Relaxed surfaces of Zn3P2O8 (P21/c)

Miller indices refer to the conventional cell with roughly a = 8.7 Å, b = 11.1 Å, c = 6.1 Å, beta = 99.7°. A slab's termination, or an adsorbate's site, needn't be the most stable one. Unless it was free, the lattice is the bulk crystal's, which may come from another functional.

A (10-1) slab (64 O, 16 P and 24 Zn atoms), relaxed in r2SCAN with the first 48 atoms held:
104
Lattice="9.8224 0 0 0 11.3794 0 0 0 25.4382" pbc="T T F"
O 1.013 0.753 10.608
O 3.092 10.07 10.596
Zn 7.277 5.188 10.706
Zn 0.763 10.162 10.672
O 2.793 2.454 10.755
O 5.441 7.731 10.989
P 6.588 0.976 11.086
O 3.171 6.663 11.203
P 9.432 7.354 11.209
Zn 4.408 3.455 11.343
O 5.887 10.977 11.308
O 5.309 5.288 11.506
Zn 6.788 9.145 11.471
O 8.025 0.973 11.611
P 1.763 1.664 11.605
P 4.608 6.665 11.728
O 5.754 2.041 11.825
Zn 0.61 4.472 12.142
O 8.403 8.144 12.059
Zn 3.918 10.878 12.108
O 8.104 4.38 12.218
O 0.361 6.443 12.206
O 0.802 2.575 12.342
O 2.552 0.839 12.657
O 0.194 10.541 12.781
O 1.945 8.804 13.096
O 2.386 4.936 13.232
O 4.465 7 13.22
Zn 8.65 0.501 13.33
Zn 2.136 6.908 13.296
O 4.166 3.235 13.379
O 6.815 9.339 13.614
P 7.961 4.714 13.71
P 0.983 9.715 13.833
O 4.544 10.407 13.827
O 7.26 6.092 13.932
Zn 5.781 2.234 13.967
O 6.682 0.402 14.13
Zn 8.161 7.924 14.095
P 3.136 4.025 14.23
O 9.398 4.717 14.235
O 7.127 3.649 14.449
P 5.981 10.404 14.352
Zn 5.292 6.191 14.732
O 9.776 8.925 14.683
Zn 1.984 1.218 14.766
O 9.477 1.31 14.843
O 1.734 10.626 14.83
O 5.122 4.326 6.966
O 7.223 10.532 7.522
O 8.826 8.574 7.779
O 9.797 5.118 7.877
O 1.568 3.188 8.03
P 5.189 4.854 8.327
Zn 9.127 6.805 8.268
Zn 5.721 11.309 8.383
O 4.4 6.267 8.548
O 4.401 9.617 8.481
P 8.033 9.67 8.492
O 1.853 10.288 8.486
O 3.858 0.524 8.829
Zn 3.076 2.323 8.765
P 0.507 3.995 8.78
O 6.574 5.068 8.95
Zn 5.252 7.97 9.003
P 3.201 10.438 9.072
O 9.219 3.095 9.345
O 4.265 3.943 9.319
O 7.009 8.948 9.446
O 8.905 10.606 9.395
O 6.699 1.242 9.582
Zn 2.856 5.577 9.62
Zn 9.022 1.218 9.671
O 1.2 4.718 10.023
O 8.642 6.491 10.195
O 0.53 8.262 10.43
O 2.216 3.117 15.008
O 3.926 4.888 15.243
O 1.547 6.662 15.415
Zn 9.713 5.802 15.819
Zn 3.547 10.161 15.767
O 5.87 10.138 15.856
O 3.663 0.774 16.043
O 5.56 2.431 15.992
O 8.303 7.437 16.119
O 3.349 8.285 16.094
P 9.367 0.941 16.366
Zn 7.317 3.409 16.436
O 5.995 6.312 16.488
O 8.711 10.855 16.609
P 2.239 7.385 16.659
Zn 9.493 9.056 16.673
P 4.535 1.709 16.946
O 8.169 5.113 16.891
O 0.893 1.091 16.952
O 8.168 1.763 16.957
Zn 6.847 0.07 17.055
P 7.38 6.525 17.111
Zn 3.442 4.574 17.17
O 1.178 8.191 17.408
O 2.771 6.261 17.562
O 3.743 2.806 17.659
O 5.346 0.848 17.917
O 7.446 7.054 18.472
